Relaxed crystal structures

NpIr2Si2 (P4/nmm), relaxed in r2SCAN:
{"group": "P4/nmm", "origin": 2, "cell": {"a": 4.143, "c": 9.844}, "sites": [["Np", "2c", 0.25, 0.25, 0.2563], ["Ir", "2a", 0.75, 0.25, 0], ["Ir", "2c", 0.25, 0.25, 0.6277], ["Si", "2b", 0.75, 0.25, 0.5], ["Si", "2c", 0.25, 0.25, 0.8699]]}

IrSi (Pnma), relaxed in r2SCAN:
{"group": "Pnma", "cell": {"a": 5.541, "b": 3.251, "c": 6.272}, "sites": [["Ir", "4c", 0.0012, 0.25, 0.2053], ["Si", "4c", 0.1813, 0.25, 0.5631]]}

NpIr2 (Fd-3m), relaxed in r2SCAN:
{"group": "Fd-3m", "origin": 2, "cell": {"a": 7.569}, "sites": [["Np", "8a", 0.125, 0.125, 0.125], ["Ir", "16d", 0.5, 0.5, 0.5]]}

Tc6IrSi (P-6m2), relaxed in r2SCAN:
{"group": "P-6m2", "cell": {"a": 5.426, "c": 4.369}, "sites": [["Ir", "1c", "1/3", "2/3", 0], ["Si", "1f", "2/3", "1/3", 0.5], ["Tc", "3j", 0.8295, 0.1705, 0], ["Tc", "3k", 0.1667, 0.8333, 0.5]]}

Mo6IrSi (Pm-3), relaxed in r2SCAN:
{"group": "Pm-3", "cell": {"a": 4.931}, "sites": [["Si", "1a", 0, 0, 0], ["Ir", "1b", 0.5, 0.5, 0.5], ["Mo", "6f", 0.2444, 0, 0.5]]}

Tc3IrSi4 (R3), relaxed in r2SCAN:
{"group": "R3", "cell": {"a": 6.714, "c": 8.215}, "sites": [["Ir", "3a", 0, 0, 0.135], ["Si", "3a", 0, 0, 0.8446], ["Tc", "9b", 0.3428, 0.4223, 0.2915], ["Si", "9b", 0.9551, 0.2302, 0.3892]]}

Cr6IrSi (Pm-3), relaxed in r2SCAN:
{"group": "Pm-3", "cell": {"a": 4.699}, "sites": [["Si", "1a", 0, 0, 0], ["Ir", "1b", 0.5, 0.5, 0.5], ["Cr", "6f", 0.2427, 0, 0.5]]}

Cr6IrSi (Pm-3), no spin, relaxed in r2SCAN:
{"group": "Pm-3", "cell": {"a": 4.553}, "sites": [["Si", "1a", 0, 0, 0], ["Ir", "1b", 0.5, 0.5, 0.5], ["Cr", "6f", 0.2354, 0, 0.5]]}

Ta6IrSi (Pm-3), relaxed in r2SCAN:
{"group": "Pm-3", "cell": {"a": 5.124}, "sites": [["Si", "1a", 0, 0, 0], ["Ir", "1b", 0.5, 0.5, 0.5], ["Ta", "6f", 0.251, 0, 0.5]]}

Ta3Si (Pm-3n), relaxed in r2SCAN:
{"group": "Pm-3n", "cell": {"a": 5.098}, "sites": [["Ta", "6c", 0.25, 0, 0.5], ["Si", "2a", 0, 0, 0]]}
